Relaxed point defects in CuIn3P2Te2 (P-4m2)

Each is one defect in a periodic cell, named by the atoms that it adds and removes. Nearby atoms may have rearranged, and its site needn't be the most stable one. Unless it was free, the lattice is the bulk crystal's, which may come from another functional.

One P vacancy (Cu6In18P11Te12, charge -3), relaxed in r2SCAN+rVV10:
47
Lattice="-8.5248 4.2624 0 -8.5248 -8.5248 0 4.2624 0 12.1367" pbc="T T T"
Cu -8.52 0.038 0.016
Cu -12.768 -4.295 0.113
Cu -8.572 -4.279 0.073
Cu -8.472 4.239 0.051
Te -6.353 -4.164 1.348
Te -2.177 -0.091 1.325
Te -10.644 -0.081 1.438
Te -6.396 0.107 1.439
Te -14.923 -4.113 1.529
Te -10.639 -4.455 1.572
In -2.084 -2.155 3.198
In -6.432 -2.086 3.198
In -10.676 -2.234 3.271
In -6.35 2.238 3.28
In -10.138 -6.739 3.449
In -6.928 -6.089 3.435
P -12.918 -2.116 4.541
P -4.26 -2.131 4.615
P -4.131 2.114 4.572
P -8.522 -2.24 4.697
P -8.518 2.241 4.691
In -8.26 -4.752 5.924
In -0.253 0.502 5.899
In -4.244 -4.304 6.034
In -12.78 -4.25 6
In -8.526 0.003 6.016
In -4.282 0.029 6.053
P 2.05 0.086 7.343
P -10.569 -4.313 7.352
P -2.121 -4.319 7.483
P -2.205 -0.072 7.542
P -6.416 0.042 7.484
P -6.3 -4.196 7.559
In -6.412 2.248 8.822
In -6.358 -6.383 8.894
In -10.634 -2.235 8.868
In -2.185 -2.205 8.932
In -6.365 -2.067 8.945
In -2.17 2.128 8.851
Te -8.546 -6.37 10.686
Te -4.235 -6.414 10.731
Te -8.519 -2.176 10.735
Te 0.001 -2.148 10.675
Te -4.284 2.151 10.684
Te -4.276 -2.133 10.796
Cu -8.476 -0.014 12.107
Cu -0.058 0.004 12.078

One P vacancy (Cu6In18P11Te12, charge +1), relaxed in r2SCAN+rVV10:
47
Lattice="-8.5248 4.2624 0 -8.5248 -8.5248 0 4.2624 0 12.1367" pbc="T T T"
Cu -12.814 -4.253 0.037
Cu -8.544 -4.243 0.016
Cu -4.214 0.009 0.032
Cu -8.509 4.247 0.03
Te -10.675 -4.291 1.449
Te -10.68 0.028 1.366
Te -6.387 0 1.355
Te -6.427 -4.304 1.451
Te -14.933 -4.18 1.474
Te -2.082 0.095 1.47
In -10.796 -2.105 3.164
In -6.409 -2.12 3.175
In -2.135 -2.106 3.172
In -6.235 2.132 3.155
In -6.781 -6.351 3.393
In -10.235 -6.328 3.377
P -8.596 -2.119 4.546
P -8.457 2.092 4.532
P -12.954 -2.121 4.606
P -4.27 -2.135 4.607
P -4.076 2.128 4.581
In -12.776 -4.269 6.012
In -4.266 -4.269 6.049
In -8.533 -4.239 5.982
In -8.53 -0.019 6.049
In -4.252 0.011 6.017
In 0.03 -0.274 6.196
P -6.421 -4.293 7.448
P -10.644 -4.284 7.453
P -2.128 -4.259 7.488
P -6.389 -0.001 7.458
P -2.136 0.007 7.492
P 2.174 0.006 7.511
In -10.636 -2.138 8.915
In -6.409 -2.141 8.878
In -2.127 -2.138 8.947
In -6.401 2.102 8.931
In -2.12 2.141 8.931
In -6.4 -6.376 8.956
Te -4.249 -6.399 10.732
Te -8.506 -2.142 10.722
Te -4.292 -2.14 10.705
Te -4.257 2.141 10.722
Te -8.534 -6.387 10.763
Te 0.008 -2.129 10.757
Cu -0.039 -4.285 12.129
Cu -4.276 -0.01 12.11

One P vacancy (Cu6In18P11Te12, charge -1), relaxed in r2SCAN+rVV10:
47
Lattice="-8.5248 4.2624 0 -8.5248 -8.5248 0 4.2624 0 12.1367" pbc="T T T"
Cu -8.525 -4.221 0.025
Cu -12.718 -0.006 0.026
Cu -8.51 -0.022 0.04
Cu -4.289 0.004 0.025
Cu -8.514 4.206 0.031
Te -14.872 -4.289 1.371
Te -10.667 -4.26 1.411
Te -6.366 -4.219 1.371
Te -2.126 0.007 1.409
Te -10.622 -0.006 1.475
Te -6.397 -0.001 1.472
In -6.924 -6.382 3.122
In -10.049 -6.374 3.209
In -2.058 -2.094 3.247
In -6.261 2.171 3.249
In -10.785 -2.171 3.259
In -6.459 -2.168 3.254
P -13.07 -2.139 4.533
P -3.965 2.142 4.523
P -4.26 -2.132 4.625
P -8.61 -2.318 4.701
P -8.445 2.322 4.693
In -12.789 -4.266 5.988
In -4.313 -4.308 6.018
In -8.539 0.005 6.011
In -4.225 0.05 6.009
In -8.574 -4.716 6.127
In -0.009 0.461 6.141
P -6.391 0.021 7.428
P -10.714 -4.26 7.513
P -6.411 -4.28 7.501
P -2.157 -4.279 7.453
P -2.158 -0.01 7.517
P 2.17 0.008 7.486
In -6.323 -6.405 8.946
In -2.145 -2.154 8.913
In -10.652 -2.124 8.93
In -6.388 -2.107 8.87
In -6.423 2.133 8.893
In -2.209 2.124 8.931
Te -8.533 -6.419 10.686
Te -8.495 -2.117 10.715
Te -4.282 -2.121 10.714
Te -0.008 -2.143 10.735
Te -4.314 2.094 10.739
Te -4.231 -6.402 10.79
Cu -8.498 -4.284 12.08

One P vacancy (Cu6In18P11Te12, charge -4, atomic moments summing to 0.6 μB), relaxed in r2SCAN+rVV10:
47
Lattice="-8.5248 4.2624 0 -8.5248 -8.5248 0 4.2624 0 12.1367" pbc="T T T"
Cu -12.776 -4.287 0.047
Cu -8.523 0.008 0.031
Cu -8.553 -4.273 0.115
Cu -8.493 4.231 0.052
Te -6.351 -4.25 1.411
Te -10.66 -0.04 1.432
Te -2.164 -0.008 1.383
Te -6.38 0.054 1.426
Te -10.677 -4.372 1.525
Te -14.907 -4.172 1.482
In -6.42 -2.125 3.2
In -2.098 -2.117 3.199
In -10.651 -2.196 3.27
In -6.385 2.202 3.264
In -10.144 -6.559 3.547
In -6.925 -6.263 3.54
P -12.864 -2.127 4.556
P -4.261 -2.126 4.626
P -4.192 2.128 4.574
P -8.505 -2.202 4.684
P -8.533 2.195 4.677
In -8.385 -4.761 5.832
In -0.12 0.504 5.797
In -12.779 -4.252 6.025
In -4.258 -4.308 6.038
In -8.525 -0.002 6.026
In -4.268 0.044 6.055
P -10.592 -4.278 7.394
P 2.081 0.046 7.389
P -2.132 -4.294 7.492
P -6.363 -4.215 7.5
P -6.404 0.024 7.497
P -2.14 -0.044 7.475
In -2.159 2.128 8.831
In -6.362 -6.383 8.869
In -10.68 -2.203 8.89
In -6.36 -2.112 8.925
In -2.185 -2.147 8.905
In -6.376 2.22 8.858
Te -8.539 -6.386 10.669
Te -8.527 -2.153 10.71
Te -0.004 -2.145 10.668
Te -4.25 2.125 10.709
Te -4.269 -6.398 10.757
Te -4.269 -2.154 10.793
Cu -8.503 -0.005 12.111
Cu -0.015 -0.002 12.086

One P vacancy (Cu6In18P11Te12, charge -2, atomic moments summing to 0.6 μB), relaxed in r2SCAN+rVV10:
47
Lattice="-8.5248 4.2624 0 -8.5248 -8.5248 0 4.2624 0 12.1367" pbc="T T T"
Cu -4.247 -4.254 0.048
Cu -8.495 -4.22 0.04
Cu -8.512 -0.039 0.034
Cu -4.233 0.015 0.048
Cu -8.54 4.222 0.045
Te -14.868 -4.34 1.345
Te -10.678 -4.189 1.365
Te -6.385 -4.348 1.466
Te -6.38 -0.056 1.454
Te -10.637 0.055 1.459
Te -2.106 0.123 1.497
In -10.748 -2.124 3.247
In -6.306 2.128 3.232
In -6.939 -6.582 3.301
In -6.45 -2.211 3.252
In -2.064 -2.047 3.254
In -10.077 -6.172 3.357
P -4.049 2.153 4.533
P -12.992 -2.16 4.556
P -4.26 -2.129 4.635
P -8.594 -2.27 4.692
P -8.453 2.269 4.692
In -8.705 -4.757 5.992
In -12.79 -4.275 6.029
In -4.317 -4.316 6.023
In -8.535 -0.002 6.014
In -4.216 0.059 6.019
In 0.137 0.494 6.003
P -6.484 -4.316 7.417
P -6.383 -0.009 7.443
P -2.073 0.027 7.433
P -2.16 -4.255 7.46
P -10.719 -4.236 7.542
P 2.184 -0.038 7.525
In -6.4 -2.174 8.837
In -6.339 -6.41 8.908
In -10.674 -2.098 8.938
In -2.13 -2.089 8.873
In -6.404 2.092 8.925
In -2.191 2.122 8.906
Te -8.525 -6.425 10.673
Te -8.502 -2.093 10.701
Te -4.273 -2.133 10.684
Te -0.015 -2.132 10.739
Te -4.26 -6.39 10.782
Te -4.284 2.094 10.754
Cu -8.51 -4.275 12.034

One Te vacancy (Cu6In18P12Te11, charge +2), relaxed in r2SCAN+rVV10:
47
Lattice="-8.5248 4.2624 0 -8.5248 -8.5248 0 4.2624 0 12.1367" pbc="T T T"
Cu -8.466 -4.263 0.003
Cu -8.579 -0.057 0.002
Cu -12.772 -3.821 0.44
Cu -4.279 -0.447 0.432
Te -14.978 -4.266 1.434
Te -10.568 -4.267 1.426
Te -6.35 -4.247 1.38
Te -10.693 0.001 1.381
Te -6.483 0.014 1.434
Te -2.07 0.012 1.418
In -10.66 -6.391 3.225
In -6.389 -6.356 3.191
In -10.628 -2.11 3.201
In -6.411 -2.141 3.209
In -2.103 -2.145 3.193
In -6.397 2.131 3.243
P -8.518 -6.387 4.61
P -12.778 -2.117 4.595
P -8.526 -2.124 4.644
P -4.252 -2.124 4.582
P -8.53 2.121 4.648
P -4.259 2.114 4.628
In -12.78 -4.252 5.99
In -8.534 -4.272 6.024
In -4.227 -4.237 6.009
In -4.284 -0.03 6.042
In 0.005 0.015 6.017
In -8.52 -0.002 6.088
P -6.394 -4.215 7.441
P -2.141 -4.26 7.493
P -10.66 -4.223 7.474
P -6.385 0.002 7.506
P -2.118 -0.03 7.462
P 2.136 -0.034 7.462
In -6.067 -6.378 8.65
In -2.447 2.129 8.676
In -10.693 -2.101 8.945
In -6.377 -2.118 8.936
In -2.152 -2.144 8.932
In -6.356 2.117 8.945
Te -8.542 -2.172 10.7
Te -4.265 -2.156 10.734
Te 0.011 -2.107 10.7
Te -4.329 -6.398 10.765
Te -4.198 2.089 10.778
Cu -8.518 -0.011 12.059
Cu -4.253 4.24 12.097

One Te vacancy (Cu6In18P12Te11, charge -2), loosely relaxed in r2SCAN+rVV10:
47
Lattice="-8.5248 4.2624 0 -8.5248 -8.5248 0 4.2624 0 12.1367" pbc="T T T"
Cu -12.924 -4.14 0.138
Cu -4.356 -0.152 0.129
Te -10.703 -4.277 1.337
Te -10.676 0.009 1.274
Te -2.125 0.015 1.291
Te -6.448 -4.261 1.36
Te -15.083 -4.229 1.425
Te -6.516 -0.009 1.404
In -10.688 -2.096 3.134
In -2.154 -2.138 3.117
In -10.655 -6.413 3.184
In -6.439 -6.362 3.243
In -6.423 -2.145 3.216
In -6.379 2.139 3.22
P -12.79 -2.137 4.592
P -8.579 -2.144 4.592
P -4.256 -2.107 4.576
P -8.56 2.117 4.564
P -4.248 2.111 4.614
P -8.564 -6.391 4.652
In -4.289 -4.249 6.017
In -8.533 -0.002 6.022
In -12.701 -4.262 6.107
In -8.668 -4.233 6.132
In -0.066 -0.055 6.096
In -4.148 -0.012 6.115
P -6.429 -4.272 7.421
P -2.147 -4.269 7.446
P 2.141 -0.003 7.418
P -6.381 0.007 7.455
P -10.692 -4.411 7.649
P -2.092 0.127 7.608
In -10.834 -2.19 8.804
In -6.406 -2.159 8.846
In -2.135 -2.083 8.785
In -6.922 -6.414 8.911
In -6.142 2.169 8.879
Te -3.827 2.14 10.508
Te -4.488 -6.39 10.577
Te -8.619 -2.177 10.64
Te 0.07 -2.078 10.602
Te -4.257 -2.14 10.659
In -0.625 2.136 10.831
Cu -4.304 4.213 11.901
Cu -4.31 -4.305 12.036
Cu -0.058 -4.245 12.038
Cu -4.3 0.089 11.952

One Te vacancy (Cu6In18P12Te11, charge -1, atomic moments summing to 0.6 μB), loosely relaxed in r2SCAN+rVV10:
47
Lattice="-8.5248 4.2624 0 -8.5248 -8.5248 0 4.2624 0 12.1367" pbc="T T T"
Cu -12.9 -4.15 0.078
Cu -4.362 -0.132 0.06
Te -10.701 -4.282 1.336
Te -10.671 0.005 1.292
Te -2.158 0.009 1.315
Te -15.054 -4.254 1.384
Te -6.42 -4.256 1.369
Te -6.504 0.007 1.381
In -10.689 -2.105 3.137
In -2.165 -2.148 3.136
In -10.67 -6.406 3.191
In -6.428 -6.374 3.223
In -6.402 -2.137 3.211
In -6.394 2.139 3.224
P -8.56 -6.4 4.632
P -12.793 -2.15 4.595
P -8.568 -2.148 4.579
P -4.261 -2.112 4.61
P -8.566 2.13 4.577
P -4.265 2.124 4.625
In -4.295 -4.271 6.025
In -8.544 -0.007 6.015
In -12.7 -4.258 6.121
In -8.677 -4.245 6.11
In -4.143 0.002 6.128
In -0.088 -0.037 6.104
P -6.451 -4.273 7.433
P -2.156 -4.275 7.444
P -6.384 0.002 7.443
P 2.125 0.009 7.441
P -2.094 0.14 7.642
P -10.685 -4.422 7.658
In -10.818 -2.194 8.798
In -2.135 -2.091 8.784
In -6.727 -6.399 8.936
In -6.398 -2.148 8.852
In -6.17 2.152 8.869
Te -4.437 -6.375 10.649
Te -8.615 -2.166 10.621
Te 0.072 -2.105 10.6
Te -3.885 2.146 10.552
In -0.76 2.125 10.633
Te -4.255 -2.133 10.657
Cu -0.041 -4.256 12.042
Cu -4.312 0.08 11.962
Cu -4.331 4.211 11.961
Cu -4.289 -4.256 12.081

One Cu vacancy (Cu5In18P12Te12, charge -1), loosely relaxed in r2SCAN+rVV10:
47
Lattice="-8.5248 4.2624 0 -8.5248 -8.5248 0 4.2624 0 12.1367" pbc="T T T"
Cu -12.866 -4.28 0.05
Cu -4.176 -0.002 0.063
Te -15.038 -4.26 1.375
Te -10.684 -4.26 1.396
Te -6.403 -4.258 1.399
Te -10.643 0.006 1.402
Te -6.365 0.011 1.393
Te -1.997 0.008 1.374
In -10.662 -6.424 3.182
In -6.379 -6.428 3.181
In -10.651 -2.132 3.2
In -6.39 -2.119 3.194
In -2.132 -2.084 3.177
In -6.376 2.173 3.183
P -8.522 -6.388 4.621
P -12.782 -2.133 4.628
P -8.521 -2.135 4.631
P -4.26 -2.13 4.618
P -8.522 2.13 4.62
P -4.258 2.13 4.63
In -12.777 -4.264 6.076
In -8.527 -4.271 6.073
In -4.26 -4.26 6.061
In -8.525 0.006 6.061
In -4.267 -0.003 6.063
In 0.013 0.002 6.061
P -10.652 -4.263 7.509
P -6.39 -4.263 7.496
P -2.131 -4.262 7.495
P -6.398 -0.005 7.495
P -2.132 -0.003 7.487
P 2.135 -0.001 7.503
In -6.396 -2.134 8.937
In -2.134 -2.129 8.933
In -6.35 2.118 8.947
In -2.161 2.113 8.949
In -6.365 -6.385 8.958
In -10.7 -2.12 8.952
Te -8.531 -6.407 10.73
Te -8.535 -2.145 10.725
Te -4.264 -2.136 10.745
Te 0.006 -2.126 10.718
Te -4.257 2.208 10.745
Te -4.268 -6.486 10.757
Cu -4.279 -4.319 12.099
Cu -8.52 -0.002 12.128
Cu -4.248 0.047 12.096

One In vacancy (Cu6In17P12Te12, charge -3), loosely relaxed in r2SCAN+rVV10:
47
Lattice="-8.5248 4.2624 0 -8.5248 -8.5248 0 4.2624 0 12.1367" pbc="T T T"
Cu -12.802 -4.283 0.024
Cu -8.528 -4.261 0.028
Cu 0.004 -0.004 0.033
Te -10.662 -4.287 1.44
Te -6.385 -4.28 1.425
Te -10.652 0.02 1.409
Te -6.379 0.025 1.399
Te -14.919 -4.264 1.471
Te -2.133 0.001 1.46
In -10.67 -2.126 3.213
In -6.37 -2.116 3.207
In -10.55 -6.396 3.343
In -6.521 -6.389 3.326
In -1.998 -2.138 3.313
In -6.488 2.113 3.326
P -12.801 -2.137 4.634
P -8.52 -2.14 4.619
P -4.242 -2.125 4.632
P -4.264 2.127 4.636
P -8.514 2.274 4.841
P -8.528 -6.567 4.867
In -8.533 -4.319 6.011
In -8.512 0.042 6.004
In -12.852 -4.276 6.138
In -4.257 -4.262 6.068
In -4.191 0.013 6.14
P -1.921 0.017 7.267
P 1.932 0.004 7.278
P -10.657 -4.264 7.499
P -6.4 -4.266 7.496
P -2.116 -4.258 7.498
P -6.391 0.007 7.496
In -6.401 -6.513 8.819
In -2.115 -1.999 8.803
In -2.141 2.017 8.823
In -6.382 2.252 8.823
In -10.673 -2.134 8.92
In -6.386 -2.125 8.909
Te -8.532 -6.386 10.682
Te -4.295 -6.397 10.718
Te -4.231 -2.151 10.688
Te -8.524 -2.148 10.724
Te 0.003 -2.139 10.677
Te -4.259 2.138 10.694
Cu -8.522 0.001 12.121
Cu -4.256 -0.015 12.114
Cu 0.031 0.001 12.109

One interstitial P atom (Cu6In18P13Te12, charge +1), loosely relaxed in r2SCAN+rVV10:
49
Lattice="-8.5248 4.2624 0 -8.5248 -8.5248 0 4.2624 0 12.1367" pbc="T T T"
Cu -8.51 -4.327 0.003
Cu -4.285 0.038 0.045
Cu -4.343 -4.275 0.114
Cu -8.592 -0.078 0.12
Cu -12.854 -4.204 0.289
Te -15.345 -3.614 0.573
Te -6.415 0.018 1.443
Te -10.592 -4.27 1.492
Te -6.461 -4.305 1.54
Te -10.728 -0.013 1.486
Te -2.168 0.01 1.459
P -13.883 -4.348 2.356
In -10.627 -6.428 3.323
In -10.67 -2.102 3.321
In -6.361 -2.109 3.263
In -2.107 -2.136 3.267
In -6.282 2.029 3.34
In -6.233 -6.368 3.443
P -8.472 -6.441 4.689
P -8.513 -2.132 4.652
P -4.231 -2.126 4.698
P -8.487 2.118 4.65
P -4.179 2.055 4.82
P -12.681 -2.072 4.883
In -8.541 -4.259 6.073
In -0.015 -0.052 6.12
In -8.523 -0.018 6.089
In -12.771 -4.291 6.187
In -4.188 -4.183 6.227
In -4.212 -0.062 6.213
P -6.423 -4.221 7.492
P -6.415 -0.041 7.523
P 2.095 -0.034 7.542
P -10.63 -4.283 7.575
P -2.055 -4.231 7.619
P -2.087 -0.033 7.618
In -6.596 -6.368 8.837
In -6.49 2.077 8.934
In -10.658 -2.137 8.973
In -6.405 -2.145 8.977
In -2.151 2.121 9.006
In -2.091 -2.131 9.068
Te -4.452 -6.334 10.563
Te -4.361 1.946 10.687
Te -8.572 -6.331 10.832
Te -4.275 -2.164 10.802
Te -8.518 -2.114 10.803
Te 0.012 -2.141 10.859
Cu 3.809 -0.095 11.741

One interstitial P atom (Cu6In18P13Te12, charge +3), loosely relaxed in r2SCAN+rVV10:
49
Lattice="-8.5248 4.2624 0 -8.5248 -8.5248 0 4.2624 0 12.1367" pbc="T T T"
Cu -8.507 0.01 0.049
P -8.507 -6.372 1.006
Te -14.781 -4.261 1.439
Te -10.754 -4.262 1.428
Te -6.362 -4.253 1.4
Te -10.674 0.003 1.394
Te -6.34 0.001 1.395
Te -2.107 -0.018 1.406
In -2.09 -2.196 3.249
In -10.594 -2.067 3.236
In -6.399 -2.067 3.243
In -6.413 2.071 3.239
In -10.699 -6.419 3.292
In -6.321 -6.38 3.299
P -8.511 -6.421 4.632
P -4.248 -2.136 4.612
P -12.719 -2.135 4.655
P -8.5 -2.115 4.659
P -8.513 2.124 4.655
P -4.296 2.123 4.663
In -8.51 -4.272 6.039
In -12.77 -4.26 6.082
In -4.223 -4.259 6.063
In -8.473 0.015 6.105
In -4.26 -0.023 6.083
In -0.012 -0.02 6.095
P -10.631 -4.286 7.482
P -6.376 -4.239 7.459
P -2.101 -4.225 7.493
P -6.358 0.003 7.542
P -2.145 -0.004 7.522
P 2.141 -0.03 7.486
In -6.593 -6.39 8.782
In -10.43 -2.125 8.794
In -6.343 -2.14 8.922
In -2.155 2.129 8.925
In -2.11 -2.125 8.962
In -6.379 2.135 8.968
Te -4.254 -6.379 10.453
Te -8.543 -6.43 10.725
Te -8.471 -2.124 10.727
Te -4.248 -2.138 10.783
Te 0.015 -2.133 10.752
Te -4.238 2.163 10.788
Cu -8.515 -4.281 12.015
Cu -4.166 -8.394 12.104
Cu -4.306 -4.355 12.094
Cu -8.515 -0.005 12.105
Cu 0.046 -0.008 12.126

One interstitial P atom (Cu6In18P13Te12, charge -1), loosely relaxed in r2SCAN+rVV10:
49
Lattice="-8.5248 4.2624 0 -8.5248 -8.5248 0 4.2624 0 12.1367" pbc="T T T"
Cu -8.565 -4.301 0.046
Cu -12.859 -0.143 0.004
Cu -4.248 0.08 0.043
Te -14.955 -4.35 1.289
Te -10.67 0.058 1.311
Te -10.719 -4.228 1.43
Te -6.419 -0.04 1.371
Te -2.098 0.084 1.378
Te -6.427 -4.352 1.454
In -6.668 -6.56 3.133
In -2.111 -2.082 3.138
In -10.5 -2.019 3.129
In -10.81 -6.365 3.236
In -6.318 -2.16 3.197
In -6.519 2.098 3.152
P -8.396 -2.115 4.608
P -4.203 -2.001 4.579
P -4.42 1.974 4.582
P -8.58 2.122 4.632
P -8.745 -6.459 4.652
P -5.367 -6.721 5.228
P -11.821 -1.865 5.22
In -8.56 -4.275 6.005
In -13.097 -4.615 6.149
In -4.037 -3.95 6.134
In -8.525 -0.004 6.088
In -4.305 -0.014 6.14
In -0.083 -0.044 6.131
P -6.34 -4.297 7.36
P -10.791 -4.237 7.357
P -6.431 -0.052 7.557
P -2.194 0.014 7.572
P -2 -4.067 7.679
P 1.929 -0.224 7.712
In -6.386 -6.436 8.8
In -10.75 -2.099 8.787
In -6.462 -2.245 8.875
In -2.146 2.227 8.867
In -2.114 -2.007 9.125
In -6.537 1.957 9.124
Te -8.509 -6.399 10.65
Te -8.625 -2.189 10.642
Te -4.301 -6.385 10.662
Te -4.369 -2.182 10.748
Te -4.255 2.095 10.701
Te -0.068 -2.158 10.97
Cu -12.812 -4.267 12.028
Cu -8.527 -4.296 12.073
Cu -4.264 -0.032 12.086

One interstitial P atom (Cu6In18P13Te12, charge -3), loosely relaxed in r2SCAN+rVV10:
49
Lattice="-8.5248 4.2624 0 -8.5248 -8.5248 0 4.2624 0 12.1367" pbc="T T T"
Cu -8.449 -4.265 0.019
Cu -4.313 -4.18 0.035
Cu -12.911 -4.096 0.285
Cu -8.28 -8.444 0.472
Te -6.346 -0.411 0.721
P -14.852 -3.256 1.046
Te -6.339 2.633 1.237
Te -10.641 -4.19 1.4
Te -10.614 0.064 1.359
Te -2.116 0.072 1.392
Te -6.395 -4.002 1.549
In -10.715 -6.317 3.209
In -6.402 -6.336 3.167
In -10.688 -2.053 3.191
In -2.102 -2.077 3.189
In -6.407 -1.602 3.256
In -6.463 1.284 3.674
P -8.563 -6.339 4.588
P -8.584 -2.058 4.616
P -12.8 -2.039 4.62
P -4.217 -2.043 4.589
P -4.222 2.223 4.706
P -8.642 2.229 4.75
In -8.62 -4.208 5.989
In -4.252 -4.156 6.015
In -12.75 -4.157 6.064
In -8.643 0.052 6.089
In -4.111 0.06 6.052
In -0.04 0.116 6.09
P -6.445 -4.157 7.32
P -6.356 0.049 7.304
P 2.138 0.124 7.416
P -10.665 -4.16 7.544
P -2.201 -4.21 7.563
P -2.101 0.101 7.605
In -6.497 -2.03 8.749
In -6.324 2.165 8.706
In -6.311 -6.229 8.809
In -2.134 -2.062 8.973
In -10.693 -2.049 9.016
In -2.149 2.246 9.006
Te -8.415 -6.2 10.635
Te -4.401 -2.215 10.571
Te 0.136 -2.154 10.561
Te -8.476 -2.04 10.705
Te -4.372 2.262 10.68
Te -4.322 -6.434 10.77
Cu -4.382 -0.005 11.837
Cu 0.208 0.076 11.833

One interstitial P atom (Cu6In18P13Te12, charge +2, atomic moments summing to 0.6 μB), loosely relaxed in r2SCAN+rVV10:
49
Lattice="-8.5248 4.2624 0 -8.5248 -8.5248 0 4.2624 0 12.1367" pbc="T T T"
Cu -4.239 -0.036 0.017
Cu -8.498 -0.006 0.053
P -8.548 -6.394 0.895
Te -14.828 -4.308 1.419
Te -10.702 -4.209 1.433
Te -6.325 -4.163 1.415
Te -2.147 -0.095 1.438
Te -10.655 -0.006 1.406
Te -6.353 0.018 1.419
In -10.675 -6.417 3.222
In -6.355 -6.363 3.189
In -2.121 -2.217 3.275
In -10.62 -2.063 3.253
In -6.365 -2.051 3.261
In -6.386 2.091 3.254
P -8.506 -6.41 4.598
P -12.77 -2.126 4.628
P -8.499 -2.115 4.651
P -4.248 -2.133 4.674
P -8.509 2.124 4.653
P -4.255 2.123 4.655
In -8.507 -4.275 6.027
In -4.252 -4.279 6.078
In -12.767 -4.248 6.057
In -8.478 0.011 6.092
In -4.24 -0.001 6.103
In -0.001 -0.003 6.066
P -10.63 -4.279 7.476
P -6.395 -4.248 7.487
P -2.108 -4.239 7.486
P -6.363 0.007 7.535
P -2.116 0.011 7.524
P 2.147 -0.016 7.476
In -6.603 -6.397 8.817
In -10.413 -2.127 8.812
In -6.357 -2.132 8.935
In -2.1 -2.126 8.941
In -6.389 2.145 8.947
In -2.135 2.141 8.941
Te -4.246 -6.386 10.462
Te 0.015 -2.143 10.737
Te -8.546 -6.43 10.771
Te -8.468 -2.136 10.757
Te -4.236 -2.129 10.76
Te -4.252 2.129 10.766
Cu -4.23 -8.468 12.102
Cu -8.498 -4.284 12.094
Cu -4.249 -4.31 12.108
Cu -8.496 -0.002 12.123

One interstitial P atom (Cu6In18P13Te12, charge -2, atomic moments summing to 0.6 μB), loosely relaxed in r2SCAN+rVV10:
49
Lattice="-8.5248 4.2624 0 -8.5248 -8.5248 0 4.2624 0 12.1367" pbc="T T T"
Cu -8.508 -4.229 0.052
Cu -12.972 -4.12 0.137
Cu -4.316 -4.137 0.055
Cu -16.807 -4.235 0.202
Te -6.38 -0.328 0.794
P -14.904 -3.252 1.007
Te -6.334 2.732 1.262
Te -10.716 -4.191 1.389
Te -10.63 0.077 1.367
Te -2.063 0.077 1.386
Te -6.42 -3.997 1.534
In -10.679 -6.318 3.212
In -6.398 -6.305 3.151
In -10.676 -2.051 3.184
In -2.103 -2.065 3.201
In -6.401 -1.65 3.281
In -6.408 1.255 3.711
P -8.534 -6.336 4.59
P -8.582 -2.061 4.625
P -12.798 -2.049 4.602
P -4.214 -2.049 4.61
P -8.616 2.212 4.729
P -4.179 2.215 4.722
In -8.593 -4.207 6
In -4.238 -4.175 6.019
In -12.734 -4.159 6.056
In -8.629 0.049 6.098
In -4.128 0.053 6.081
In -0.026 0.099 6.067
P -6.425 -4.175 7.349
P -6.367 0.035 7.362
P 2.149 0.104 7.413
P -10.649 -4.167 7.542
P -2.189 -4.223 7.569
P -2.085 0.081 7.592
In -6.376 2.173 8.737
In -6.346 -6.268 8.807
In -6.464 -2.065 8.793
In -10.675 -2.067 9.014
In -2.132 -2.074 8.97
In -2.14 2.227 8.971
Te -8.43 -6.234 10.634
Te -4.377 -2.197 10.601
Te 0.106 -2.112 10.601
Te -4.33 -6.371 10.742
Te -8.481 -2.004 10.726
Te -4.36 2.237 10.651
Cu -4.399 0.004 11.857
Cu 0.194 0.086 11.921

One interstitial Te atom (Cu6In18P12Te13, charge -2), loosely relaxed in r2SCAN+rVV10:
49
Lattice="-8.5248 4.2624 0 -8.5248 -8.5248 0 4.2624 0 12.1367" pbc="T T T"
Cu -4.238 -4.134 0.006
Cu -8.431 4.079 0.24
Te -6.428 -0.775 0.784
Te -14.758 -3.512 1.229
Te -6.588 2.142 1.197
Te -10.569 -4.149 1.348
Te -6.335 -3.943 1.444
Te -10.59 0.095 1.361
Te -2.153 0.081 1.403
In -10.728 -6.258 3.158
In -2.079 -2.051 3.197
In -10.663 -2.029 3.165
In -6.402 -6.03 3.28
In -6.397 -1.329 3.501
In -6.435 1.468 3.811
P -8.599 -6.291 4.587
P -8.592 -2.059 4.638
P -12.756 -1.993 4.631
P -4.192 -2.025 4.626
P -4.186 2.286 4.737
P -8.653 2.249 4.81
In -8.629 -4.193 6.025
In -4.239 -4.138 6.043
In -12.753 -4.092 6.08
In -8.68 0.038 6.117
In -4.082 0.094 6.069
In -0.026 0.165 6.087
P -6.446 -4.195 7.339
P -6.363 0.06 7.275
P 2.135 0.165 7.419
P -2.215 -4.187 7.592
P -10.671 -4.137 7.56
P -2.074 0.131 7.61
In -6.369 2.189 8.642
In -6.428 -2.039 8.684
In -6.394 -6.235 8.883
In -10.708 -2.036 9.018
In -2.12 -2.034 8.97
In -2.161 2.271 8.995
Te -4.395 -2.284 10.535
Te 0.148 -2.096 10.546
Te -8.427 -1.913 10.591
Te -4.421 2.144 10.597
Te -4.336 -6.497 10.745
Te -8.489 -6.232 10.722
Cu -4.398 -0.1 11.84
Cu -8.363 -4.001 12.014
Cu 0.088 0.046 11.984
Cu -4.121 -4.348 12.11
